Relaxed structures: P63/mmc Zr2InN(0001) on Fm-3m Rh(111)

9 cells of Zr2InN(0001) on 13 of Rh(111), with [1-210] along [3-41]; the film is strained by −1.8% and −1.8% in the plane and +1.3% along its normal. The learned potential PET-MAD placed the film on the substrate, for up to three pairs of terminations. DFT then relaxed up to 6 Å on each side of the interface, with the rest of the substrate held and the rest of the film rigid, and the same atoms of each slab alone.

The interface (18 In, 18 N, 78 Rh and 36 Zr atoms), relaxed in r2SCAN+rVV10:
150
Lattice="-2.6831 9.2946 0 -6.7078 -6.971 0 0 0 40.32" pbc="T T F"
Rh -6.706 -3.873 7.293
Rh -4.022 -3.873 7.293
Rh -8.047 -1.55 7.293
Rh -5.364 -1.55 7.293
Rh -2.681 -1.55 7.293
Rh -6.706 0.774 7.293
Rh -4.022 0.774 7.293
Rh -1.339 0.774 7.293
Rh -8.047 3.098 7.293
Rh -5.364 3.098 7.293
Rh -2.681 3.098 7.293
Rh -4.022 5.421 7.293
Rh -2.681 7.745 7.293
Rh -6.707 -5.424 9.432
Rh -5.365 -3.1 9.432
Rh -6.707 -0.777 9.432
Rh -4.024 -0.777 9.432
Rh -1.341 -0.777 9.432
Rh -8.049 1.547 9.432
Rh -5.365 1.547 9.432
Rh -2.682 1.547 9.432
Rh -6.707 3.871 9.432
Rh -4.024 3.871 9.432
Rh -1.341 3.87 9.432
Rh -5.365 6.194 9.432
Rh -2.682 6.194 9.432
Rh -5.36 -4.643 11.595
Rh -6.702 -2.319 11.595
Rh -4.019 -2.319 11.595
Rh -8.043 0.005 11.595
Rh -5.36 0.005 11.595
Rh -2.677 0.005 11.595
Rh -9.385 2.328 11.595
Rh -6.702 2.328 11.595
Rh -4.019 2.328 11.595
Rh -1.336 2.328 11.595
Rh -5.36 4.652 11.595
Rh -2.677 4.652 11.595
Rh -4.019 6.976 11.595
Rh -6.697 -3.851 13.791
Rh -4.014 -3.862 13.794
Rh -2.68 -1.551 13.768
Rh -8.033 -1.545 13.796
Rh -5.365 -1.546 13.789
Rh -6.701 0.78 13.795
Rh -4.027 0.777 13.781
Rh -1.335 0.793 13.768
Rh -8.038 3.119 13.788
Rh -5.357 3.106 13.801
Rh -2.672 3.108 13.793
Rh -4.006 5.421 13.791
Rh -2.664 7.75 13.773
Rh -6.713 -5.384 15.945
Rh -4.037 -0.805 15.938
Rh -1.328 -0.775 15.876
Rh -2.713 1.544 15.936
Rh -5.358 -3.1 16.004
Rh -6.701 -0.771 16.009
Rh -5.384 1.548 15.986
Rh -8.037 1.58 15.953
Rh -6.695 3.888 15.985
Rh -4.021 3.857 15.99
Rh -1.349 3.879 16.007
Rh -5.334 6.176 15.957
Rh -2.652 6.198 15.961
Rh -2.678 -0.058 18.027
Rh -0.064 0.059 18.064
Rh -3.945 7.035 18.097
Rh -5.429 -4.62 18.248
Rh -3.963 -2.359 18.212
Rh -8.012 0.078 18.237
Rh -4.06 2.247 18.237
Rh -1.432 2.314 18.204
Rh -6.755 2.383 18.25
Rh -6.72 -2.322 18.319
Rh -5.328 -0.077 18.253
Rh -5.302 4.656 18.261
Rh -2.655 4.698 18.254
Zr -7.174 -4.199 20.498
Zr -5 -1.879 20.501
Zr -8.101 -1.134 20.501
Zr -2.742 0.506 20.453
Zr -5.857 1.218 20.466
Zr -8.932 1.941 20.462
Zr -3.626 3.551 20.467
Zr -6.757 4.301 20.475
Zr -4.586 6.583 20.465
N -3.18 -1.345 21.741
N -0.927 0.936 21.747
N -5.403 -3.687 21.803
N -6.324 -0.588 21.791
N -4.073 1.733 21.799
N -7.204 2.497 21.806
N -1.831 4.035 21.797
N -4.972 4.816 21.814
N -2.758 7.135 21.756
Zr -5.865 -5.506 23.039
Zr -3.625 -3.168 23.047
Zr -1.394 -0.856 23.009
Zr -4.52 -0.079 23.04
Zr -7.66 0.69 23.048
Zr -2.278 2.238 23.041
Zr -5.414 3.016 23.04
Zr -3.18 5.342 23.046
Zr -6.757 -2.404 23.066
In -7.206 -4.211 25.537
In -4.97 -1.888 25.537
In -8.1 -1.113 25.537
In -2.734 0.436 25.537
In -5.864 1.21 25.537
In -8.995 1.985 25.537
In -3.628 3.534 25.537
In -6.759 4.309 25.537
In -4.523 6.632 25.537
Zr -5.866 -5.503 28.029
Zr -3.63 -3.179 28.029
Zr -6.76 -2.404 28.029
Zr -1.394 -0.855 28.029
Zr -4.524 -0.081 28.029
Zr -7.654 0.694 28.029
Zr -2.288 2.243 28.029
Zr -5.418 3.017 28.029
Zr -3.182 5.341 28.029
N -5.418 -3.695 29.319
N -3.182 -1.371 29.319
N -6.312 -0.597 29.319
N -0.946 0.952 29.319
N -4.076 1.727 29.319
N -7.207 2.502 29.319
N -1.84 4.051 29.319
N -4.971 4.825 29.319
N -2.735 7.149 29.319
Zr -7.208 -4.211 30.57
Zr -4.972 -1.888 30.57
Zr -8.102 -1.113 30.57
Zr -2.736 0.436 30.57
Zr -5.866 1.21 30.57
Zr -8.997 1.985 30.57
Zr -3.63 3.534 30.57
Zr -6.761 4.309 30.57
Zr -4.525 6.632 30.57
In -5.864 -5.503 33.095
In -3.628 -3.18 33.095
In -6.759 -2.405 33.095
In -1.392 -0.856 33.095
In -4.523 -0.081 33.095
In -7.653 0.693 33.095
In -2.287 2.242 33.095
In -5.417 3.017 33.095
In -3.181 5.34 33.095

The strained slab of P63/mmc Zr2InN(0001) alone (18 In, 18 N and 36 Zr atoms), relaxed in r2SCAN+rVV10:
72
Lattice="-2.6831 9.2946 0 -6.7078 -6.971 0 0 0 25.6" pbc="T T F"
Zr -7.202 -4.183 6.514
Zr -4.966 -1.86 6.514
Zr -8.096 -1.085 6.514
Zr -2.73 0.464 6.514
Zr -5.86 1.239 6.514
Zr -8.991 2.013 6.514
Zr -3.624 3.562 6.514
Zr -6.755 4.337 6.514
Zr -4.519 6.66 6.514
N -5.416 -3.677 7.792
N -3.18 -1.354 7.792
N -6.311 -0.579 7.792
N -0.944 0.97 7.792
N -4.074 1.744 7.792
N -7.205 2.519 7.792
N -1.839 4.068 7.792
N -4.969 4.843 7.792
N -2.733 7.166 7.792
Zr -5.864 -5.485 9.031
Zr -3.628 -3.161 9.031
Zr -6.758 -2.387 9.031
Zr -1.392 -0.838 9.031
Zr -4.522 -0.063 9.031
Zr -7.652 0.711 9.031
Zr -2.286 2.26 9.031
Zr -5.416 3.035 9.031
Zr -3.18 5.359 9.031
In -7.207 -4.199 11.529
In -4.971 -1.876 11.529
In -8.101 -1.101 11.529
In -2.735 0.448 11.529
In -5.865 1.222 11.529
In -8.996 1.997 11.529
In -3.63 3.546 11.529
In -6.76 4.321 11.529
In -4.524 6.644 11.529
Zr -5.867 -5.491 14.021
Zr -3.631 -3.167 14.021
Zr -6.761 -2.393 14.021
Zr -1.395 -0.844 14.021
Zr -4.525 -0.069 14.021
Zr -7.656 0.706 14.021
Zr -2.289 2.255 14.021
Zr -5.42 3.029 14.021
Zr -3.184 5.353 14.021
N -5.419 -3.683 15.311
N -3.183 -1.359 15.311
N -6.314 -0.585 15.311
N -0.947 0.964 15.311
N -4.078 1.739 15.311
N -7.208 2.513 15.311
N -1.842 4.062 15.311
N -4.972 4.837 15.311
N -2.736 7.161 15.311
Zr -7.209 -4.2 16.563
Zr -4.973 -1.876 16.563
Zr -8.104 -1.101 16.563
Zr -2.737 0.448 16.563
Zr -5.868 1.222 16.563
Zr -8.998 1.997 16.563
Zr -3.632 3.546 16.563
Zr -6.762 4.321 16.563
Zr -4.526 6.644 16.563
In -5.865 -5.492 19.088
In -3.63 -3.168 19.088
In -6.76 -2.393 19.088
In -1.394 -0.844 19.088
In -4.524 -0.07 19.088
In -7.654 0.705 19.088
In -2.288 2.254 19.088
In -5.418 3.029 19.088
In -3.182 5.352 19.088
